Relaxed structures from a DFT study of interstitial H at the prismatic stacking fault on (11-20) in ZnO (P63mc)

They can include metastable forms and reference structures, such as a clean host or a free molecule. Learned potentials proposed many of the starting structures, and made any amorphous part.

A guest at one site (HO120Zn120, charge +1), relaxed in r2SCAN:
241
Lattice="10.4233 0 0 0 11.2085 0 -2.6058 0 24.4823" pbc="T T T"
Zn 2.598 4.669 0.639
Zn -0.003 0.925 0.681
O 3.234 0.918 0.682
Zn 5.212 0.924 0.68
O 8.445 0.926 0.695
O 0.623 4.667 0.696
O 5.84 4.667 0.689
Zn 7.817 4.667 0.679
Zn -0.006 6.535 0.686
O 3.23 6.532 0.695
Zn 5.21 6.532 0.683
O 8.441 6.533 0.699
O 0.627 10.267 0.7
Zn 2.604 10.262 0.679
O 5.839 10.266 0.696
Zn 7.816 10.268 0.686
O 3.233 3.711 2.249
Zn 2.588 1.849 2.278
O 0.613 1.863 2.313
O 5.831 1.857 2.309
Zn 7.808 1.859 2.299
Zn -0.021 3.728 2.292
Zn 5.212 3.72 2.284
O 8.428 3.732 2.315
O 0.613 7.462 2.321
Zn 2.588 7.473 2.29
O 5.823 7.463 2.317
Zn 7.802 7.468 2.302
Zn -0.014 9.331 2.301
O 3.223 9.333 2.313
Zn 5.203 9.334 2.301
O 8.433 9.332 2.315
Zn 2.583 4.663 3.786
Zn -0.024 0.915 3.911
O 3.212 0.939 3.916
Zn 5.19 0.923 3.91
O 8.424 0.928 3.93
O 0.609 4.661 3.938
O 5.792 4.662 3.926
Zn 7.767 4.674 3.902
Zn -0.032 6.533 3.924
O 3.192 6.531 3.937
Zn 5.178 6.532 3.914
O 8.416 6.532 3.937
O 0.609 10.26 3.934
Zn 2.585 10.284 3.904
O 5.822 10.266 3.93
Zn 7.8 10.267 3.919
Zn 7.767 1.843 5.536
O 0.594 1.86 5.542
Zn 2.567 1.854 5.521
O 5.792 1.855 5.547
Zn -0.12 3.682 5.486
O 3.198 3.733 5.471
Zn 5.192 3.724 5.541
O 8.355 3.728 5.539
Zn 7.763 7.477 5.532
Zn 2.583 7.554 5.504
Zn -0.031 9.334 5.543
Zn 5.202 9.339 5.542
O 8.417 9.332 5.55
O 3.22 9.377 5.546
O 0.607 7.454 5.562
O 5.784 7.454 5.552
Zn 2.279 4.959 6.565
O 0.498 4.678 7.119
Zn -0.028 0.912 7.151
Zn 5.193 0.905 7.156
O 8.426 0.93 7.152
O 3.212 0.953 7.151
O 5.781 4.634 7.189
Zn 7.777 4.677 7.156
O 3.185 6.527 7.151
Zn 5.186 6.511 7.165
Zn -0.113 6.586 7.179
O 8.36 6.551 7.171
O 0.607 10.26 7.166
Zn 2.58 10.285 7.168
O 5.817 10.252 7.171
Zn 7.794 10.271 7.165
H 3.242 4.351 8.281
Zn 2.573 1.793 8.787
O 5.862 1.803 8.782
Zn 7.846 1.844 8.794
O 0.621 1.872 8.765
Zn -0.022 3.73 8.79
O 8.422 3.742 8.777
O 5.8 7.445 8.781
O 0.609 7.459 8.779
Zn 2.58 7.476 8.808
Zn 7.777 7.487 8.818
Zn -0.014 9.339 8.804
O 3.22 9.338 8.776
Zn 5.2 9.324 8.802
O 8.435 9.343 8.782
Zn 5.412 3.677 8.859
O 3.346 3.687 8.975
Zn 5.236 0.937 10.397
Zn 0.025 0.971 10.389
O 3.264 0.996 10.384
O 8.483 0.986 10.392
O 0.636 4.605 10.382
O 5.904 4.624 10.432
Zn 7.879 4.642 10.408
Zn 0.011 6.592 10.402
O 3.244 6.577 10.387
Zn 5.222 6.571 10.405
O 8.47 6.609 10.395
O 0.659 10.219 10.384
Zn 2.628 10.225 10.396
O 5.865 10.19 10.396
Zn 7.837 10.231 10.396
Zn 2.567 4.656 10.53
O 0.67 1 12.246
O 0.676 6.602 12.249
O 3.272 10.213 12.25
Zn 2.638 0.962 12.273
O 5.877 0.986 12.253
Zn 7.848 0.961 12.271
O 3.291 4.642 12.319
O 8.485 4.627 12.271
Zn 0.022 4.656 12.291
Zn 5.262 4.655 12.305
Zn 2.648 6.614 12.292
O 5.866 6.618 12.261
Zn 7.836 6.586 12.275
Zn 0.029 10.248 12.266
Zn 5.245 10.231 12.278
O 8.483 10.211 12.253
Zn 0.021 1.878 13.852
O 3.258 1.859 13.86
Zn 5.234 1.875 13.856
O 8.47 1.858 13.858
O 0.653 3.746 13.863
Zn 2.626 3.722 13.893
O 5.868 3.74 13.88
Zn 7.842 3.723 13.867
Zn 0.019 7.488 13.857
O 3.259 7.485 13.882
Zn 5.234 7.493 13.876
O 8.469 7.467 13.865
Zn 2.622 9.349 13.865
Zn 7.841 9.335 13.861
O 0.648 9.354 13.857
O 5.865 9.355 13.873
O 0.646 0.944 15.469
Zn 2.621 0.929 15.489
O 5.858 0.945 15.476
Zn 7.833 0.925 15.485
Zn 0.016 4.683 15.489
O 3.254 4.67 15.495
Zn 5.229 4.681 15.5
O 8.465 4.664 15.48
O 0.645 6.547 15.47
Zn 2.62 6.531 15.496
O 5.86 6.545 15.481
Zn 7.835 6.528 15.489
Zn 0.015 10.288 15.485
O 3.252 10.275 15.48
Zn 5.228 10.291 15.494
O 8.464 10.27 15.477
Zn 0.019 1.871 17.093
O 3.254 1.868 17.093
Zn 5.232 1.872 17.099
O 8.465 1.866 17.091
O 0.648 3.737 17.09
Zn 2.624 3.733 17.11
O 5.861 3.737 17.1
Zn 7.838 3.732 17.1
Zn 0.019 7.477 17.094
O 3.254 7.474 17.097
Zn 5.231 7.477 17.102
O 8.465 7.471 17.093
O 0.648 9.343 17.087
Zn 2.625 9.339 17.099
O 5.859 9.343 17.094
Zn 7.837 9.338 17.097
O 0.648 0.931 18.703
Zn 2.625 0.931 18.711
O 5.86 0.932 18.71
Zn 7.837 0.931 18.71
O -1.958 4.67 18.712
Zn 0.018 4.672 18.707
O 3.255 4.672 18.717
Zn 5.232 4.672 18.717
O 0.647 6.538 18.706
Zn 2.625 6.538 18.714
O 5.86 6.538 18.713
Zn 7.837 6.537 18.712
O -1.958 10.273 18.711
Zn 0.019 10.274 18.708
O 3.254 10.274 18.711
Zn 5.231 10.275 18.714
O -1.96 1.866 20.326
Zn 0.017 1.864 20.319
O 3.252 1.866 20.327
Zn 5.23 1.865 20.325
O 0.646 3.73 20.317
Zn 2.624 3.732 20.326
O 5.858 3.732 20.329
Zn 7.834 3.732 20.324
O -1.96 7.471 20.329
Zn 0.017 7.471 20.321
O 3.252 7.472 20.33
Zn 5.229 7.471 20.328
O 0.646 9.336 20.323
Zn 2.623 9.338 20.325
O 5.858 9.337 20.328
Zn 7.835 9.338 20.325
O 0.642 0.925 21.935
Zn 2.619 0.929 21.936
O 5.854 0.928 21.944
Zn 7.831 0.929 21.936
O -1.965 4.669 21.944
Zn 0.011 4.667 21.922
O 3.249 4.669 21.943
Zn 5.225 4.667 21.939
O 0.641 6.533 21.94
Zn 2.619 6.535 21.938
O 5.853 6.534 21.947
Zn 7.83 6.535 21.939
O -1.964 10.271 21.946
Zn 0.013 10.269 21.935
O 3.248 10.271 21.945
Zn 5.225 10.271 21.94
Zn 0.007 1.858 23.542
O 0.638 3.724 23.537
Zn 2.615 3.729 23.546
Zn 7.822 3.729 23.548
Zn 0.006 7.468 23.547
O -1.97 1.864 23.561
O 3.241 1.863 23.56
Zn 5.218 1.862 23.552
O 5.847 3.729 23.56
O -1.971 7.468 23.565
O 3.24 7.468 23.562
Zn 5.217 7.469 23.554
O 0.635 9.331 23.556
Zn 2.613 9.335 23.551
O 5.847 9.334 23.562
Zn 7.823 9.335 23.553

A guest at one site (HO120Zn120, charge +1), relaxed in r2SCAN:
241
Lattice="10.4233 0 0 0 11.2085 0 -2.6058 0 24.4823" pbc="T T T"
Zn 0.012 0.929 0.681
O 3.247 0.924 0.685
Zn 5.224 0.928 0.678
O 8.458 0.929 0.691
O 0.639 4.669 0.69
Zn 2.615 4.668 0.666
O 5.853 4.669 0.687
Zn 7.829 4.669 0.679
Zn 0.011 6.536 0.685
O 3.245 6.533 0.692
Zn 5.224 6.535 0.68
O 8.457 6.535 0.693
O 0.641 10.271 0.695
Zn 2.618 10.267 0.68
O 5.853 10.271 0.691
Zn 7.83 10.27 0.684
O 0.632 1.865 2.31
Zn 2.609 1.858 2.285
O 5.845 1.863 2.305
Zn 7.823 1.864 2.294
Zn 0.001 3.731 2.291
O 3.241 3.723 2.286
Zn 5.219 3.728 2.287
O 8.449 3.732 2.306
O 0.633 7.467 2.315
Zn 2.609 7.468 2.297
O 5.845 7.467 2.308
Zn 7.823 7.47 2.298
Zn 0.005 9.334 2.3
O 3.241 9.332 2.308
Zn 5.219 9.335 2.295
O 8.451 9.336 2.31
Zn -0.007 0.922 3.906
O 3.232 0.922 3.915
Zn 5.21 0.924 3.903
O 8.441 0.93 3.924
O 0.624 4.666 3.925
Zn 2.599 4.67 3.863
O 5.827 4.665 3.919
Zn 7.804 4.674 3.9
Zn -0.004 6.537 3.921
O 3.225 6.535 3.935
Zn 5.205 6.533 3.907
O 8.442 6.536 3.93
O 0.626 10.267 3.932
Zn 2.602 10.265 3.907
O 5.839 10.268 3.925
Zn 7.817 10.27 3.914
O 0.612 1.863 5.542
Zn 2.583 1.855 5.5
O 5.819 1.857 5.539
Zn 7.797 1.86 5.525
Zn -0.052 3.715 5.5
O 3.225 3.719 5.499
Zn 5.21 3.727 5.523
O 8.408 3.733 5.534
Zn 2.599 7.484 5.535
O 5.824 7.462 5.54
Zn 7.803 7.478 5.529
Zn -0.01 9.335 5.539
O 3.229 9.344 5.548
Zn 5.209 9.332 5.527
O 8.437 9.341 5.548
O 0.623 7.465 5.556
Zn 2.466 4.728 6.933
Zn -0.032 0.915 7.133
Zn 5.209 0.899 7.13
O 0.553 4.663 7.144
Zn 7.806 4.692 7.133
Zn 5.205 6.535 7.143
Zn 2.591 10.266 7.146
O 8.425 0.933 7.154
O 3.222 0.957 7.151
O 5.821 4.659 7.154
O 3.211 6.528 7.18
Zn -0.045 6.557 7.162
O 8.411 6.556 7.168
O 5.822 10.249 7.164
O 0.619 10.27 7.169
Zn 7.8 10.27 7.155
Zn 2.534 1.683 8.78
O 5.832 1.815 8.767
O 0.622 1.879 8.764
Zn 7.824 1.851 8.781
Zn -0.051 3.735 8.773
Zn 5.387 3.681 8.787
O 8.401 3.741 8.769
O 3.311 4.057 8.783
H 3.562 5.003 8.782
O 0.613 7.463 8.787
Zn 2.583 7.5 8.806
O 5.815 7.452 8.781
Zn 7.796 7.484 8.801
Zn -0.012 9.34 8.799
Zn 5.209 9.328 8.797
O 8.436 9.35 8.783
O 3.224 9.364 8.789
Zn -0.003 0.986 10.391
Zn 5.242 0.964 10.401
O 8.461 0.999 10.386
O 3.266 1.069 10.4
O 0.577 4.569 10.401
O 5.866 4.605 10.395
Zn 7.846 4.639 10.396
O 3.236 6.532 10.361
Zn -0.001 6.58 10.393
Zn 5.22 6.571 10.394
O 8.458 6.6 10.391
O 0.658 10.243 10.376
Zn 2.623 10.239 10.404
O 5.854 10.214 10.39
Zn 7.827 10.237 10.389
Zn 2.482 4.573 10.57
O 0.652 1.013 12.245
O 0.669 6.589 12.241
O 5.849 6.602 12.25
O 3.265 10.241 12.245
O 8.474 10.219 12.246
Zn 2.616 0.981 12.285
O 5.869 0.998 12.256
Zn 7.839 0.968 12.272
O 3.275 4.608 12.309
Zn 5.249 4.633 12.277
O 8.443 4.621 12.267
Zn -0.026 4.657 12.309
Zn 2.646 6.593 12.266
Zn 7.82 6.584 12.268
Zn 5.242 10.245 12.275
Zn 0.019 10.257 12.26
Zn 0.014 7.488 13.844
O 0.642 9.356 13.844
Zn 0.007 1.882 13.86
O 3.246 1.862 13.872
Zn 5.221 1.878 13.863
O 8.457 1.861 13.861
O 0.636 3.75 13.869
Zn 2.609 3.722 13.905
O 5.847 3.744 13.872
Zn 7.819 3.723 13.874
O 3.246 7.48 13.854
Zn 5.224 7.488 13.863
O 8.461 7.467 13.853
Zn 2.616 9.348 13.852
Zn 7.833 9.335 13.853
O 5.855 9.352 13.861
O 0.638 0.942 15.469
Zn 2.612 0.923 15.496
O 5.85 0.942 15.474
Zn 7.825 0.923 15.488
Zn 0.005 4.689 15.497
O 3.244 4.677 15.493
Zn 5.219 4.687 15.496
O 8.455 4.668 15.477
Zn 2.612 6.539 15.484
O 5.852 6.55 15.47
Zn 7.828 6.533 15.482
O 0.637 6.553 15.461
Zn 0.008 10.285 15.479
O 3.245 10.27 15.469
Zn 5.222 10.287 15.489
O 8.457 10.268 15.469
Zn 0.014 1.872 17.095
O 3.249 1.87 17.092
Zn 5.227 1.873 17.099
O 8.46 1.867 17.088
O 0.643 3.739 17.09
Zn 2.619 3.735 17.111
O 5.855 3.739 17.093
Zn 7.832 3.734 17.101
Zn 0.015 7.479 17.092
O 3.25 7.475 17.086
Zn 5.227 7.478 17.098
O 8.461 7.472 17.086
O 0.644 9.345 17.081
Zn 2.621 9.34 17.095
O 5.856 9.344 17.088
Zn 7.833 9.339 17.095
O 0.647 0.934 18.703
Zn 2.624 0.933 18.713
O 5.859 0.934 18.706
Zn 7.836 0.933 18.71
O -1.959 4.672 18.708
Zn 0.017 4.674 18.712
O 3.254 4.674 18.714
Zn 5.231 4.673 18.715
O 0.647 6.54 18.7
Zn 2.625 6.54 18.709
O 5.859 6.54 18.705
Zn 7.836 6.539 18.709
O -1.959 10.274 18.705
Zn 0.019 10.275 18.707
O 3.253 10.275 18.704
Zn 5.231 10.276 18.711
O -1.957 1.868 20.323
Zn 0.02 1.867 20.322
O 3.255 1.869 20.324
Zn 5.232 1.868 20.325
O 0.649 3.733 20.32
Zn 2.626 3.735 20.327
O 5.861 3.734 20.324
Zn 7.837 3.735 20.325
O -1.957 7.473 20.323
Zn 0.02 7.472 20.321
O 3.254 7.474 20.322
Zn 5.232 7.473 20.325
O 0.648 9.339 20.319
Zn 2.626 9.34 20.323
O 5.861 9.339 20.322
Zn 7.838 9.34 20.323
O 0.648 0.929 21.936
Zn 2.625 0.931 21.936
O 5.86 0.93 21.94
Zn 7.837 0.931 21.937
O -1.958 4.671 21.94
Zn 0.019 4.669 21.932
O 3.255 4.672 21.941
Zn 5.232 4.67 21.938
O 0.648 6.536 21.937
Zn 2.626 6.538 21.936
O 5.86 6.536 21.94
Zn 7.837 6.538 21.938
O -1.958 10.273 21.941
Zn 0.02 10.271 21.935
O 3.254 10.274 21.939
Zn 5.232 10.272 21.938
Zn 0.017 1.863 23.546
O 0.646 3.729 23.548
Zn 2.623 3.732 23.548
Zn 7.834 3.733 23.549
Zn 0.017 7.469 23.55
Zn 2.623 9.337 23.549
O -1.961 1.866 23.557
O 3.251 1.866 23.556
Zn 5.229 1.865 23.55
O 5.857 3.732 23.556
O -1.961 7.471 23.559
O 3.251 7.471 23.556
Zn 5.229 7.47 23.552
O 0.645 9.335 23.554
O 5.857 9.337 23.557
Zn 7.835 9.338 23.552

A guest at one site (HO120Zn120, charge +1), relaxed in r2SCAN:
241
Lattice="10.4233 0 0 0 11.2085 0 -2.6058 0 24.4823" pbc="T T T"
Zn 0.021 0.939 0.695
O 3.254 0.937 0.699
Zn 5.232 0.94 0.691
O 8.466 0.938 0.698
O 0.648 4.675 0.699
Zn 2.626 4.674 0.69
O 5.86 4.676 0.694
Zn 7.838 4.675 0.691
Zn 0.02 6.542 0.694
O 3.254 6.541 0.697
Zn 5.232 6.543 0.691
O 8.465 6.542 0.699
O 0.648 10.279 0.704
Zn 2.626 10.278 0.7
O 5.858 10.281 0.701
Zn 7.837 10.279 0.695
O 0.644 1.872 2.321
Zn 2.621 1.873 2.307
O 5.856 1.875 2.314
Zn 7.834 1.875 2.306
Zn 0.016 3.741 2.308
O 3.25 3.74 2.315
Zn 5.228 3.743 2.303
O 8.462 3.742 2.316
O 0.642 7.478 2.318
Zn 2.62 7.478 2.302
O 5.854 7.48 2.313
Zn 7.832 7.479 2.306
Zn 0.015 9.345 2.313
O 3.247 9.346 2.33
Zn 5.226 9.347 2.31
O 8.46 9.346 2.319
Zn 0.008 0.937 3.925
O 3.244 0.937 3.936
Zn 5.223 0.94 3.919
O 8.454 0.94 3.934
O 0.639 4.674 3.937
Zn 2.616 4.678 3.918
O 5.849 4.679 3.929
Zn 7.827 4.678 3.921
Zn 0.007 6.541 3.922
O 3.242 6.547 3.932
Zn 5.222 6.547 3.919
O 8.454 6.546 3.934
O 0.636 10.277 3.943
Zn 2.613 10.28 3.937
O 5.844 10.281 3.939
Zn 7.823 10.282 3.923
Zn 2.612 1.87 5.533
Zn 7.817 1.879 5.534
Zn 0.002 3.733 5.538
Zn 5.217 3.743 5.532
Zn 2.599 7.5 5.517
O 5.84 7.49 5.544
Zn 7.819 7.487 5.535
Zn -0.005 9.342 5.545
Zn 5.203 9.352 5.544
O 0.635 1.865 5.561
O 5.838 1.873 5.552
O 3.237 3.738 5.551
O 8.449 3.743 5.55
O 0.624 7.474 5.556
O 3.222 9.367 5.592
O 8.442 9.355 5.557
Zn 2.593 4.706 7.123
Zn 7.816 4.685 7.149
Zn -0.02 6.521 7.147
Zn 5.224 6.544 7.142
O 3.243 6.559 7.137
Zn 7.787 10.294 7.149
Zn -0.014 0.925 7.151
Zn 5.21 0.944 7.156
O 8.439 0.944 7.163
O 3.227 0.957 7.195
O 0.623 4.657 7.174
O 5.841 4.68 7.154
O 8.431 6.554 7.168
O 0.613 10.269 7.186
Zn 2.582 10.298 7.198
O 5.808 10.281 7.182
Zn 2.566 2.014 8.693
Zn 2.604 7.454 8.721
O 0.624 1.848 8.804
O 5.866 1.906 8.763
Zn 7.858 1.893 8.778
Zn -0.007 3.74 8.804
O 3.242 3.824 8.788
Zn 5.226 3.774 8.78
O 8.447 3.764 8.787
O 0.633 7.46 8.77
O 5.81 7.48 8.785
Zn 7.789 7.475 8.786
Zn -0.053 9.308 8.758
Zn 5.197 9.348 8.8
O 8.41 9.348 8.771
O 3.203 9.384 8.868
H 3.325 0.199 9.939
O 3.35 1.086 10.336
Zn 0.018 0.905 10.374
O 8.466 0.975 10.387
Zn 5.451 1.057 10.403
O 0.653 4.634 10.387
O 5.847 4.646 10.388
Zn 2.613 4.718 10.381
Zn 7.821 4.662 10.379
Zn -0.001 6.588 10.38
Zn 5.208 6.61 10.401
O 8.457 6.62 10.39
O 3.223 6.736 10.429
O 0.583 10.081 10.443
Zn 7.832 10.218 10.385
O 5.85 10.258 10.381
Zn 2.412 9.523 10.614
O 0.655 0.947 12.232
O 3.263 4.635 12.235
O 8.461 4.621 12.246
O 3.241 10.131 12.22
Zn 5.249 10.23 12.249
Zn 2.599 0.834 12.263
O 5.87 0.99 12.275
Zn 7.856 0.963 12.279
Zn 0.005 4.652 12.259
Zn 5.238 4.663 12.269
O 0.636 6.621 12.253
Zn 2.599 6.559 12.317
O 5.859 6.623 12.257
Zn 7.832 6.585 12.267
Zn -0.061 10.225 12.32
O 8.414 10.204 12.267
O 3.23 1.82 13.797
Zn 0.019 1.878 13.836
O 0.642 3.742 13.836
Zn 2.618 3.706 13.821
Zn 7.822 3.731 13.848
Zn 5.208 1.89 13.866
O 8.467 1.864 13.857
O 5.843 3.749 13.852
Zn -0.01 7.477 13.873
O 3.239 7.459 13.888
Zn 5.214 7.48 13.871
O 8.441 7.467 13.87
O 0.636 9.346 13.879
Zn 2.606 9.31 13.915
Zn 7.79 9.321 13.885
O 5.814 9.359 13.862
O 3.235 4.639 15.448
O 0.632 0.945 15.458
Zn 2.606 0.938 15.476
Zn 7.821 0.933 15.486
O 5.843 0.952 15.469
Zn 0.004 4.668 15.474
Zn 5.212 4.679 15.486
O 8.452 4.657 15.466
O 0.63 6.536 15.476
Zn 2.604 6.504 15.506
O 5.842 6.543 15.48
Zn 7.819 6.519 15.496
Zn -0.006 10.291 15.504
O 3.238 10.281 15.481
Zn 5.215 10.298 15.5
O 8.443 10.272 15.476
Zn 0.01 1.872 17.094
O 3.245 1.866 17.077
Zn 5.224 1.877 17.104
O 8.456 1.867 17.088
O 0.639 3.738 17.082
Zn 2.616 3.733 17.093
O 5.851 3.742 17.087
Zn 7.829 3.735 17.098
Zn 0.009 7.473 17.102
O 3.242 7.468 17.09
Zn 5.221 7.477 17.105
O 8.455 7.471 17.091
O 0.638 9.342 17.093
Zn 2.615 9.336 17.109
O 5.848 9.345 17.091
Zn 7.827 9.337 17.108
O 0.644 0.936 18.701
Zn 2.622 0.936 18.709
O 5.856 0.937 18.707
Zn 7.834 0.935 18.717
O -1.962 4.671 18.705
Zn 0.016 4.671 18.71
O 3.249 4.67 18.699
Zn 5.228 4.674 18.715
O 0.644 6.539 18.709
Zn 2.621 6.537 18.721
O 5.855 6.541 18.711
Zn 7.834 6.538 18.719
O -1.962 10.276 18.711
Zn 0.016 10.277 18.721
O 3.25 10.277 18.709
Zn 5.228 10.278 18.721
O -1.957 1.871 20.326
Zn 0.021 1.87 20.327
O 3.254 1.871 20.319
Zn 5.232 1.871 20.331
O 0.648 3.738 20.322
Zn 2.626 3.739 20.326
O 5.86 3.738 20.324
Zn 7.838 3.738 20.33
O -1.958 7.475 20.327
Zn 0.02 7.474 20.332
O 3.254 7.476 20.326
Zn 5.232 7.475 20.334
O 0.648 9.342 20.33
Zn 2.626 9.343 20.334
O 5.86 9.343 20.329
Zn 7.838 9.343 20.336
O 0.65 0.937 21.942
Zn 2.629 0.939 21.942
O 5.862 0.937 21.944
Zn 7.841 0.938 21.947
O -1.955 4.674 21.943
Zn 0.023 4.672 21.942
O 3.256 4.674 21.939
Zn 5.234 4.673 21.945
O 0.65 6.54 21.945
Zn 2.628 6.541 21.946
O 5.862 6.54 21.946
Zn 7.84 6.541 21.948
O -1.955 10.279 21.948
Zn 0.023 10.277 21.95
O 3.256 10.28 21.946
Zn 5.234 10.278 21.948
O -1.955 1.872 23.564
Zn 0.023 1.87 23.559
O 3.256 1.873 23.559
Zn 5.234 1.872 23.56
O 0.65 3.738 23.56
Zn 2.628 3.74 23.557
O 5.862 3.739 23.562
Zn 7.84 3.74 23.56
O -1.956 7.477 23.564
Zn 0.022 7.476 23.559
O 3.256 7.478 23.561
Zn 5.234 7.477 23.561
O 0.65 9.344 23.568
Zn 2.628 9.345 23.562
O 5.862 9.344 23.565
Zn 7.84 9.345 23.565

A guest at one site (HO120Zn120, charge +1), relaxed in r2SCAN:
241
Lattice="10.4233 0 0 0 11.2085 0 -2.6058 0 24.4823" pbc="T T T"
Zn 0.015 0.928 0.691
O 3.247 0.926 0.697
Zn 5.225 0.928 0.686
O 8.46 0.927 0.693
O 0.642 4.664 0.69
Zn 2.62 4.662 0.682
O 5.854 4.665 0.685
Zn 7.832 4.664 0.683
Zn 0.014 6.532 0.685
O 3.247 6.53 0.688
Zn 5.226 6.532 0.681
O 8.459 6.531 0.689
O 0.642 10.268 0.694
Zn 2.619 10.267 0.688
O 5.852 10.269 0.689
Zn 7.831 10.268 0.685
O 0.638 1.861 2.317
Zn 2.616 1.86 2.308
O 5.849 1.863 2.31
Zn 7.828 1.863 2.302
Zn 0.01 3.729 2.299
O 3.244 3.727 2.305
Zn 5.222 3.73 2.293
O 8.456 3.73 2.306
O 0.637 7.466 2.309
Zn 2.614 7.467 2.294
O 5.849 7.468 2.303
Zn 7.827 7.467 2.298
Zn 0.009 9.334 2.303
O 3.242 9.335 2.316
Zn 5.221 9.335 2.298
O 8.454 9.335 2.31
Zn 0.004 0.927 3.924
O 3.237 0.928 3.941
Zn 5.216 0.928 3.914
O 8.45 0.93 3.93
O 0.633 4.662 3.927
Zn 2.61 4.665 3.908
O 5.844 4.666 3.919
Zn 7.822 4.667 3.911
Zn 0.002 6.53 3.915
O 3.236 6.534 3.923
Zn 5.216 6.533 3.909
O 8.449 6.534 3.925
O 0.63 10.267 3.932
Zn 2.607 10.27 3.92
O 5.841 10.27 3.926
Zn 7.819 10.271 3.914
Zn 2.606 1.859 5.544
O 5.832 1.86 5.548
Zn 7.812 1.867 5.531
Zn -0.004 3.722 5.527
O 3.233 3.724 5.537
Zn 5.212 3.73 5.52
O 8.443 3.731 5.54
O 0.62 7.464 5.547
Zn 2.596 7.484 5.513
O 5.834 7.473 5.535
Zn 7.813 7.474 5.527
Zn -0.009 9.33 5.534
Zn 5.202 9.336 5.528
O 8.438 9.342 5.547
O 0.63 1.854 5.561
O 3.222 9.352 5.567
Zn 5.208 0.922 7.147
Zn 2.586 4.691 7.109
O 5.836 4.669 7.142
Zn 7.812 4.677 7.138
Zn -0.022 6.516 7.143
O 3.23 6.547 7.137
Zn 5.209 6.532 7.134
Zn 7.793 10.282 7.14
Zn -0.019 0.916 7.155
O 3.224 0.939 7.213
O 8.433 0.937 7.164
O 0.615 4.65 7.161
O 8.429 6.545 7.159
O 0.606 10.26 7.173
Zn 2.575 10.284 7.165
O 5.815 10.266 7.163
Zn 2.583 1.945 8.737
Zn 2.589 7.452 8.732
O 0.636 1.835 8.804
O 5.832 1.876 8.767
Zn 7.822 1.88 8.774
Zn -0.015 3.718 8.778
O 8.437 3.743 8.771
O 3.23 3.794 8.758
Zn 5.214 3.755 8.757
O 0.618 7.458 8.771
O 5.814 7.467 8.772
Zn 7.792 7.468 8.776
Zn -0.049 9.312 8.762
Zn 5.197 9.332 8.774
O 8.408 9.344 8.773
O 3.21 9.352 8.805
Zn 2.573 4.742 10.312
Zn -0.011 0.935 10.382
Zn 5.377 1.012 10.402
O 8.442 0.977 10.384
O 0.624 4.62 10.367
O 5.845 4.611 10.373
Zn 7.82 4.638 10.368
Zn -0.017 6.578 10.374
Zn 5.217 6.576 10.376
O 8.443 6.602 10.381
O 3.235 6.669 10.397
O 0.608 10.152 10.406
Zn 7.803 10.225 10.37
O 5.812 10.25 10.371
Zn 2.497 9.808 10.491
O 3.368 1.575 10.621
H 3.489 2.493 10.92
Zn -0.002 4.631 12.247
O 3.25 4.552 12.18
O 8.453 4.602 12.237
O 0.64 6.593 12.24
O 5.847 6.595 12.242
O 3.237 10.207 12.191
O 8.409 10.188 12.244
O 0.603 0.949 12.254
O 5.874 0.978 12.279
Zn 7.85 0.955 12.279
Zn 5.229 4.64 12.253
Zn 2.604 6.527 12.277
Zn 7.82 6.563 12.258
Zn -0.063 10.21 12.281
Zn 5.246 10.239 12.259
Zn 2.534 0.852 12.364
O 0.631 3.737 13.834
Zn 2.607 3.711 13.824
O 5.83 3.74 13.846
Zn 7.808 3.723 13.843
O 3.229 7.448 13.844
Zn -0.011 7.465 13.849
O 0.631 9.336 13.848
O 3.228 1.835 13.866
Zn -0.01 1.879 13.864
Zn 5.205 1.874 13.869
O 8.444 1.856 13.865
Zn 5.208 7.462 13.854
O 8.437 7.453 13.853
Zn 2.6 9.303 13.863
O 5.807 9.341 13.852
Zn 7.787 9.309 13.866
O 3.227 4.648 15.441
O 0.621 0.93 15.466
Zn 2.595 0.919 15.508
O 5.833 0.933 15.475
Zn 7.809 0.915 15.49
Zn -0.005 4.668 15.47
Zn 5.204 4.671 15.48
O 8.443 4.651 15.46
O 0.622 6.535 15.461
Zn 2.596 6.512 15.482
O 5.835 6.536 15.466
Zn 7.812 6.513 15.483
Zn -0.011 10.274 15.481
O 3.224 10.259 15.45
Zn 5.202 10.281 15.491
O 8.436 10.256 15.461
Zn 0 1.864 17.097
O 3.238 1.862 17.093
Zn 5.216 1.866 17.104
O 8.447 1.857 17.087
O 0.631 3.73 17.073
Zn 2.608 3.729 17.083
O 5.842 3.733 17.079
Zn 7.821 3.725 17.09
Zn 0 7.465 17.09
O 3.235 7.461 17.074
Zn 5.214 7.466 17.094
O 8.446 7.461 17.08
O 0.629 9.333 17.078
Zn 2.606 9.327 17.091
O 5.84 9.334 17.082
Zn 7.819 9.327 17.096
O 0.635 0.925 18.702
Zn 2.613 0.925 18.718
O 5.848 0.925 18.706
Zn 7.826 0.924 18.715
O -1.969 4.661 18.698
Zn 0.009 4.662 18.703
O 3.242 4.663 18.691
Zn 5.22 4.664 18.708
O 0.636 6.53 18.697
Zn 2.614 6.53 18.706
O 5.848 6.531 18.7
Zn 7.826 6.528 18.709
O -1.97 10.265 18.7
Zn 0.008 10.266 18.708
O 3.241 10.266 18.694
Zn 5.22 10.268 18.712
O -1.965 1.861 20.322
Zn 0.013 1.861 20.326
O 3.247 1.863 20.322
Zn 5.225 1.862 20.329
O 0.641 3.728 20.313
Zn 2.619 3.73 20.317
O 5.853 3.729 20.316
Zn 7.831 3.729 20.322
O -1.965 7.465 20.318
Zn 0.013 7.464 20.321
O 3.246 7.466 20.314
Zn 5.225 7.465 20.324
O 0.641 9.332 20.318
Zn 2.619 9.333 20.321
O 5.852 9.332 20.319
Zn 7.83 9.332 20.325
O 0.643 0.926 21.939
Zn 2.621 0.927 21.941
O 5.855 0.926 21.94
Zn 7.834 0.927 21.943
O -1.962 4.663 21.936
Zn 0.016 4.662 21.935
O 3.249 4.664 21.931
Zn 5.227 4.663 21.937
O 0.643 6.53 21.934
Zn 2.621 6.532 21.935
O 5.855 6.53 21.936
Zn 7.833 6.531 21.938
O -1.962 10.268 21.938
Zn 0.015 10.266 21.939
O 3.249 10.268 21.934
Zn 5.227 10.267 21.939
Zn 2.622 3.73 23.548
O -1.962 1.861 23.559
Zn 0.016 1.86 23.557
O 3.249 1.863 23.556
Zn 5.228 1.861 23.556
O 0.644 3.727 23.552
O 5.856 3.728 23.553
Zn 7.834 3.729 23.552
O -1.962 7.466 23.555
Zn 0.015 7.465 23.55
O 3.249 7.467 23.551
Zn 5.227 7.466 23.552
O 0.643 9.333 23.557
Zn 2.621 9.334 23.551
O 5.855 9.333 23.556
Zn 7.833 9.334 23.555
